Relaxed structures from a DFT study of CH4 adsorbed on hydroxylated bixbyite Y2O3(111), with 3.1 bridging OH per nm²

They can include metastable forms and reference structures, such as a clean host or a free molecule. Learned potentials proposed many of the starting structures, and made any amorphous part.

A slab (CH16O78Y48), relaxed in r2SCAN+rVV10 with the first 49 atoms held:
143
Lattice="14.9658 0 0 -7.4829 12.9608 0 0 0 28" pbc="T T F"
H -1.825 3.313 5.002
H 5.525 9.718 5.001
H -3.696 12.884 5
H 0.259 6.599 5.153
H -1.896 9.438 5.152
H 1.629 9.884 5.155
O -1.912 3.443 5.949
O 5.454 9.578 5.948
O -3.539 12.895 5.947
O 0.044 6.606 6.089
O -1.782 9.615 6.089
O 1.737 9.692 6.09
O 3.625 6.319 6.573
O -3.821 6.657 6.573
O 0.195 12.936 6.573
O 10.947 0.073 6.771
O 9.253 3.142 6.771
O 2.075 3.438 6.77
O 5.58 3.372 6.772
O 7.615 6.438 6.772
O 9.425 9.44 6.77
Y -1.958 5.545 7.085
Y 3.656 8.487 7.086
Y -1.699 11.879 7.085
Y 3.739 2.058 7.239
Y 7.326 2.067 7.162
Y 11.31 2.204 7.24
Y 9.509 5.306 7.162
Y 5.612 5.577 7.162
Y 7.397 8.688 7.24
Y 1.765 5.472 7.426
Y -0.001 8.637 7.362
Y -3.624 8.691 7.426
Y 1.857 11.748 7.427
Y 0.221 2.395 7.503
Y -5.519 11.567 7.505
Y 5.295 11.95 7.504
O 1.839 0.818 7.775
O 13.335 1.179 7.775
O 7.274 10.954 7.776
O 5.481 0.798 8.087
O 11.531 4.343 8.086
O -0.264 4.528 8.118
O 5.435 7.81 8.087
O 3.69 10.464 8.118
O -3.429 10.92 8.118
O -1.657 7.545 8.301
O 1.773 7.75 8.301
O -0.12 10.617 8.302
O 7.572 2.314 9.308
O 5.704 5.242 9.308
O 9.173 5.395 9.308
O 11.026 1.926 9.478
O 3.64 2.444 9.478
O 7.781 8.581 9.478
O 2.045 5.155 9.643
O -4.039 8.607 9.644
O 1.992 12.149 9.644
O 0.229 2.148 9.734
O -5.736 11.684 9.735
O 5.505 12.08 9.734
Y 2.101 0.945 10.112
Y 13.094 1.343 10.112
Y 7.253 10.663 10.113
Y 5.616 1.343 10.188
Y 10.992 4.188 10.188
Y 5.84 7.421 10.188
Y 0.005 4.322 10.325
Y -3.74 10.791 10.325
Y 3.734 10.799 10.325
Y 7.483 4.317 10.36
Y 9.129 1.215 10.487
Y 3.973 4.442 10.487
Y 1.877 7.292 10.535
Y 9.346 7.294 10.487
Y -2.104 7.684 10.535
Y 0.225 10.936 10.536
O -0.224 6.486 10.91
O 1.975 9.519 10.91
O -1.752 9.907 10.91
O 4.026 0.023 11.011
O 12.93 3.47 11.011
O 5.492 9.458 11.012
O 7.185 0.064 11.187
O 11.315 6.186 11.187
O 3.947 6.701 11.187
O 5.785 3.23 11.393
O 9.273 3.39 11.393
O 7.39 6.331 11.393
O 13.182 0.864 12.351
O 1.642 1.107 12.351
O 7.622 10.98 12.351
O 0.272 4.124 12.533
O -4.045 10.658 12.533
O 3.772 11.13 12.534
O 9.534 0.827 12.587
O 3.434 4.286 12.587
O 9.48 7.839 12.587
O 1.647 7.458 12.843
O -1.845 7.801 12.845
O 0.197 10.653 12.844
Y -1.761 3.158 13.217
Y -0.205 6.245 13.15
Y 2.174 9.655 13.151
Y 5.624 9.852 13.218
Y -1.97 10.011 13.151
Y -3.865 12.901 13.218
Y 7.482 12.958 13.287
Y 3.655 6.431 13.42
Y -3.739 6.575 13.42
Y 0.083 12.906 13.421
Y 9.355 3.051 13.544
Y 5.45 3.329 13.544
Y 7.644 6.571 13.544
Y 11.317 0.144 13.572
Y 1.951 3.083 13.572
Y 9.179 9.725 13.572
O 7.347 2.192 13.924
O -2.063 5.198 13.882
O 9.391 5.263 13.925
O 5.71 5.497 13.924
O 4.009 8.57 13.882
O -1.947 12.143 13.882
O 3.81 1.967 14.097
O 11.354 2.312 14.097
O 7.284 8.672 14.097
O -0.048 2.031 14.563
O 5.744 11.899 14.564
O -5.698 11.982 14.563
O 1.878 5.223 14.702
O -3.895 8.719 14.702
O 2.017 11.972 14.702
H 0.863 8.051 15.441
H -0.918 8.205 15.444
H 0.105 9.671 15.441
H -0.282 2.042 15.495
H 5.852 11.691 15.495
H -5.571 12.179 15.495
H 1.795 5.336 15.652
H -3.757 8.735 15.652
H 1.962 11.844 15.653
C 0.017 8.643 15.802
H 0.02 8.643 16.89

A slab (CH16O78Y48), relaxed in r2SCAN+rVV10 with the first 49 atoms held:
143
Lattice="14.9658 0 0 -7.4829 12.9608 0 0 0 28" pbc="T T F"
H -1.825 3.313 5.002
H 5.525 9.718 5.001
H -3.696 12.884 5
H 0.259 6.599 5.153
H -1.896 9.438 5.152
H 1.629 9.884 5.155
O -1.912 3.443 5.949
O 5.454 9.578 5.948
O -3.539 12.895 5.947
O 0.044 6.606 6.089
O -1.782 9.615 6.089
O 1.737 9.692 6.09
O 3.625 6.319 6.573
O -3.821 6.657 6.573
O 0.195 12.936 6.573
O 10.947 0.073 6.771
O 9.253 3.142 6.771
O 2.075 3.438 6.77
O 5.58 3.372 6.772
O 7.615 6.438 6.772
O 9.425 9.44 6.77
Y -1.958 5.545 7.085
Y 3.656 8.487 7.086
Y -1.699 11.879 7.085
Y 3.739 2.058 7.239
Y 7.326 2.067 7.162
Y 11.31 2.204 7.24
Y 9.509 5.306 7.162
Y 5.612 5.577 7.162
Y 7.397 8.688 7.24
Y 1.765 5.472 7.426
Y -0.001 8.637 7.362
Y -3.624 8.691 7.426
Y 1.857 11.748 7.427
Y 0.221 2.395 7.503
Y -5.519 11.567 7.505
Y 5.295 11.95 7.504
O 1.839 0.818 7.775
O 13.335 1.179 7.775
O 7.274 10.954 7.776
O 5.481 0.798 8.087
O 11.531 4.343 8.086
O -0.264 4.528 8.118
O 5.435 7.81 8.087
O 3.69 10.464 8.118
O -3.429 10.92 8.118
O -1.657 7.545 8.301
O 1.773 7.75 8.301
O -0.12 10.617 8.302
O 7.572 2.314 9.308
O 5.703 5.242 9.308
O 9.173 5.395 9.308
O 11.026 1.926 9.478
O 3.64 2.444 9.478
O 7.78 8.581 9.478
O 2.045 5.156 9.643
O -4.039 8.607 9.644
O 1.992 12.15 9.644
O 0.228 2.148 9.734
O -5.736 11.684 9.735
O 5.505 12.08 9.734
Y 2.101 0.945 10.112
Y 13.094 1.343 10.112
Y 7.253 10.663 10.113
Y 5.616 1.343 10.188
Y 10.992 4.188 10.188
Y 5.839 7.421 10.189
Y 0.004 4.322 10.325
Y -3.74 10.791 10.325
Y 3.734 10.799 10.325
Y 7.482 4.317 10.36
Y 9.129 1.215 10.487
Y 3.972 4.442 10.487
Y 1.877 7.293 10.535
Y 9.345 7.294 10.487
Y -2.104 7.684 10.535
Y 0.225 10.936 10.536
O -0.225 6.486 10.91
O 1.974 9.519 10.91
O -1.752 9.907 10.91
O 4.025 0.023 11.011
O 12.93 3.471 11.011
O 5.491 9.458 11.012
O 7.185 0.064 11.187
O 11.315 6.186 11.187
O 3.947 6.702 11.187
O 5.784 3.23 11.393
O 9.273 3.39 11.393
O 7.39 6.331 11.393
O 13.182 0.864 12.351
O 1.642 1.107 12.351
O 7.622 10.98 12.351
O 0.272 4.124 12.533
O -4.045 10.658 12.533
O 3.771 11.13 12.533
O 9.533 0.827 12.587
O 3.434 4.286 12.587
O 9.479 7.839 12.586
O 1.646 7.458 12.844
O -1.846 7.801 12.844
O 0.197 10.653 12.844
Y -1.761 3.159 13.217
Y -0.206 6.245 13.15
Y 2.173 9.656 13.151
Y 5.624 9.852 13.218
Y -1.97 10.011 13.151
Y -3.865 12.901 13.218
Y 7.482 12.958 13.287
Y 3.655 6.431 13.421
Y -3.74 6.575 13.42
Y 0.082 12.907 13.42
Y 9.354 3.051 13.544
Y 5.449 3.329 13.544
Y 7.643 6.572 13.544
Y 11.317 0.144 13.572
Y 1.95 3.083 13.572
Y 9.179 9.725 13.572
O 7.347 2.192 13.924
O -2.063 5.198 13.881
O 9.39 5.263 13.924
O 5.709 5.497 13.924
O 4.008 8.57 13.882
O -1.948 12.143 13.882
O 3.81 1.967 14.097
O 11.353 2.312 14.097
O 7.283 8.672 14.098
O -0.049 2.031 14.563
O 5.744 11.899 14.563
O -5.698 11.982 14.563
O 1.877 5.223 14.702
O -3.897 8.718 14.702
O 2.017 11.971 14.702
H 0.836 8.058 15.446
H -0.945 8.212 15.439
H 0.08 9.678 15.438
H -0.283 2.042 15.495
H 5.852 11.691 15.495
H -5.572 12.179 15.495
H 1.795 5.335 15.652
H -3.759 8.734 15.653
H 1.961 11.843 15.652
C -0.011 8.651 15.801
H -0.016 8.654 16.889

A slab (CH16O78Y48), relaxed in r2SCAN+rVV10 with the first 49 atoms held:
143
Lattice="14.9658 0 0 -7.4829 12.9608 0 0 0 28" pbc="T T F"
H -1.825 3.313 5.002
H 5.525 9.718 5.001
H -3.696 12.884 5
H 0.259 6.599 5.153
H -1.896 9.438 5.152
H 1.629 9.884 5.155
O -1.912 3.443 5.949
O 5.454 9.578 5.948
O -3.539 12.895 5.947
O 0.044 6.606 6.089
O -1.782 9.615 6.089
O 1.737 9.692 6.09
O 3.625 6.319 6.573
O -3.821 6.657 6.573
O 0.195 12.936 6.573
O 10.947 0.073 6.771
O 9.253 3.142 6.771
O 2.075 3.438 6.77
O 5.58 3.372 6.772
O 7.615 6.438 6.772
O 9.425 9.44 6.77
Y -1.958 5.545 7.085
Y 3.656 8.487 7.086
Y -1.699 11.879 7.085
Y 3.739 2.058 7.239
Y 7.326 2.067 7.162
Y 11.31 2.204 7.24
Y 9.509 5.306 7.162
Y 5.612 5.577 7.162
Y 7.397 8.688 7.24
Y 1.765 5.472 7.426
Y -0.001 8.637 7.362
Y -3.624 8.691 7.426
Y 1.857 11.748 7.427
Y 0.221 2.395 7.503
Y -5.519 11.567 7.505
Y 5.295 11.95 7.504
O 1.839 0.818 7.775
O 13.335 1.179 7.775
O 7.274 10.954 7.776
O 5.481 0.798 8.087
O 11.531 4.343 8.086
O -0.264 4.528 8.118
O 5.435 7.81 8.087
O 3.69 10.464 8.118
O -3.429 10.92 8.118
O -1.657 7.545 8.301
O 1.773 7.75 8.301
O -0.12 10.617 8.302
O 7.572 2.314 9.308
O 5.704 5.241 9.308
O 9.173 5.395 9.308
O 11.026 1.926 9.478
O 3.64 2.443 9.478
O 7.781 8.581 9.478
O 2.045 5.155 9.643
O -4.039 8.607 9.644
O 1.992 12.149 9.644
O 0.229 2.148 9.734
O -5.736 11.684 9.735
O 5.505 12.08 9.734
Y 2.101 0.945 10.112
Y 13.094 1.342 10.112
Y 7.253 10.663 10.113
Y 5.616 1.342 10.188
Y 10.992 4.188 10.188
Y 5.84 7.42 10.188
Y 0.005 4.322 10.325
Y -3.74 10.791 10.325
Y 3.734 10.799 10.325
Y 7.483 4.317 10.36
Y 9.129 1.214 10.487
Y 3.973 4.441 10.487
Y 1.877 7.292 10.535
Y 9.345 7.294 10.487
Y -2.104 7.684 10.535
Y 0.225 10.935 10.536
O -0.224 6.486 10.91
O 1.975 9.519 10.91
O -1.752 9.907 10.911
O 4.025 0.022 11.011
O 12.93 3.47 11.011
O 5.492 9.458 11.012
O 7.185 0.063 11.188
O 11.315 6.186 11.187
O 3.947 6.701 11.187
O 5.785 3.23 11.393
O 9.273 3.39 11.393
O 7.39 6.331 11.393
O 13.182 0.864 12.351
O 1.642 1.107 12.351
O 7.622 10.979 12.351
O 0.272 4.124 12.533
O -4.045 10.658 12.533
O 3.771 11.129 12.534
O 9.534 0.826 12.587
O 3.434 4.285 12.586
O 9.48 7.839 12.587
O 1.647 7.457 12.843
O -1.845 7.8 12.844
O 0.197 10.652 12.845
Y -1.761 3.158 13.217
Y -0.206 6.245 13.15
Y 2.174 9.655 13.151
Y 5.624 9.852 13.218
Y -1.971 10.011 13.151
Y -3.865 12.901 13.218
Y 7.482 12.957 13.287
Y 3.656 6.43 13.42
Y -3.739 6.575 13.42
Y 0.083 12.906 13.421
Y 9.354 3.05 13.544
Y 5.45 3.329 13.544
Y 7.643 6.571 13.544
Y 11.317 0.143 13.572
Y 1.951 3.083 13.572
Y 9.179 9.725 13.572
O 7.347 2.191 13.925
O -2.063 5.198 13.881
O 9.391 5.262 13.925
O 5.71 5.497 13.924
O 4.009 8.57 13.882
O -1.948 12.143 13.881
O 3.81 1.967 14.097
O 11.354 2.312 14.097
O 7.284 8.672 14.098
O -0.048 2.031 14.563
O 5.744 11.899 14.563
O -5.698 11.982 14.564
O 1.879 5.223 14.702
O -3.895 8.719 14.701
O 2.017 11.972 14.703
H 0.868 8.025 15.433
H -0.914 8.179 15.446
H 0.11 9.644 15.444
H -0.282 2.042 15.495
H 5.852 11.691 15.495
H -5.572 12.179 15.495
H 1.796 5.334 15.653
H -3.757 8.734 15.652
H 1.962 11.844 15.653
C 0.024 8.614 15.801
H 0.032 8.611 16.889
